Relaxed surfaces of PbY8Ta3O21 (C2)

Miller indices refer to the conventional cell with roughly a = 10.5 Å, b = 22.5 Å, c = 7.5 Å, beta = 90.1°. A slab's termination, or an adsorbate's site, needn't be the most stable one. Unless it was free, the lattice is the bulk crystal's, which may come from another functional.

A (111) slab (84 O, 4 Pb, 12 Ta and 32 Y atoms), relaxed in r2SCAN with the first 55 atoms held:
132
Lattice="12.5187 0 0 4.4077 12.1017 0 0 0 28.1955" pbc="T T F"
Y 15.348 11.768 11.811
O 8.459 2.791 11.918
Y 12.988 5.382 11.932
O 13.136 11.236 11.963
O 3.878 1.905 12.095
O 5.383 8.47 12.172
O 8.81 11.087 12.274
Ta 3.461 7.915 12.386
Y 1.519 1.769 12.46
O 10.662 4.773 12.474
O 14.229 7.131 12.547
O 6.222 4.283 12.592
O 6.586 0.883 12.795
O 11.036 1.897 12.786
Y 6.435 10.366 12.771
Y 4.099 4.149 13.025
O 1.807 3.958 13.086
Pb 6.759 6.714 13.321
Ta 4.729 0.6 13.371
O 4.274 6.365 13.376
O 9.766 7.033 13.516
O 11.978 9.318 13.505
Y 9.642 9.282 13.76
O 2.796 0.309 13.856
Y 7.292 2.902 13.852
O 7.529 9.06 14.117
O 14.959 11.61 14.053
O 12.32 5.9 14.161
O 15.635 8.574 14.235
Ta 10.352 5.405 14.341
O 4.974 2.245 14.444
Y 12.688 11.408 14.378
O 8.608 4.626 14.505
O 5.083 10.604 14.545
O 13.165 1.943 14.669
Y 13.377 7.825 14.68
O 9.902 11.463 14.69
Y 11.019 1.641 15.049
O 8.666 1.514 15.159
O 11.248 3.867 15.333
Y 13.558 4.238 15.25
Ta 15.881 10.245 15.284
O 3.994 4.529 15.413
Y 4.045 6.809 15.696
O 13.888 9.942 15.688
Y 1.654 0.347 15.831
O 6.29 6.865 15.813
O 14.409 6.365 15.962
O 9.56 8.997 16.002
O 6.588 3.467 16.103
O 10.059 6.031 16.212
Ta 4.603 2.94 16.261
O 2.857 2.208 16.442
Y 7.234 8.835 16.382
O 16.234 11.877 16.363
O 9.994 2.129 7.588
O 14.779 11.193 7.598
Y 9.866 4.235 7.914
O 11.997 4.982 8.022
O 12.668 1.17 8.13
O 7.935 4.827 8.059
O 2.584 7.029 8.275
Ta 10.855 0.667 8.38
O 3.091 3.885 8.389
Y 12.979 6.777 8.827
Y 13.404 3.356 8.907
O 5.348 5.916 8.98
O 5.099 9.592 8.967
Y 15.458 9.432 9.104
Ta 3.502 5.574 9.276
O 13.253 8.983 9.536
O 8.268 12.037 9.533
Y 5.692 11.75 9.551
O 15.995 11.541 9.789
Y 4.059 2.348 9.872
O 6.275 2.366 9.859
Y 6.998 4.548 9.904
O 14.047 5.311 10.002
Y 5.924 7.891 10.038
O 9.617 4.437 10.127
O 9.948 1.377 10.205
O 1.897 1.822 10.183
O 10.902 11.075 10.194
O 7.389 9.659 10.518
Ta 9.037 10.614 10.459
O 3.741 7.223 10.581
O 11.813 6.934 10.734
Y 7.611 0.978 10.794
O 12.15 3.345 10.754
O 3.993 4.408 10.798
O 7.585 6.573 10.825
Pb 12.172 9.39 11.246
Ta 10.321 3.035 11.347
Y 9.714 6.536 11.256
O 9.952 8.887 11.289
O 15.448 9.58 11.576
O 5.219 11.879 11.755
O 12.188 7.974 16.623
Y 7.678 5.338 16.67
O 3.997 9.151 16.695
O 11.983 11.683 16.763
Y 9.795 11.104 16.885
O 7.517 11.028 16.966
Pb 7.686 1.762 17.055
O 5.545 1.296 17.173
O 13.19 4.225 17.462
Ta 10.471 7.72 17.458
O 8.824 3.455 17.64
Y 10.936 4.261 17.582
Y 13.01 9.889 17.779
O 3.695 6.656 17.896
O 8.485 7.353 17.872
O 1.183 0.865 18.149
O 11.268 2.061 18.105
O 4.282 3.662 18.051
Y 13.974 6.408 18.114
Ta 11.626 0.227 18.243
O 10.754 9.438 18.322
Y 2.146 2.98 18.427
O 14.344 11.629 18.423
O 6.36 5.489 18.523
O 6.264 8.946 18.532
O 11.207 6.326 18.557
O 14.253 8.473 18.825
Y 3.939 8.63 18.876
Pb 6.633 11.144 19.178
O 4.345 10.955 19.341
Ta 4.48 5.22 19.41
O 2.484 4.903 19.491
Y 6.977 7.198 19.528
O 4.929 7.048 20.185
O 4.953 4.273 20.809
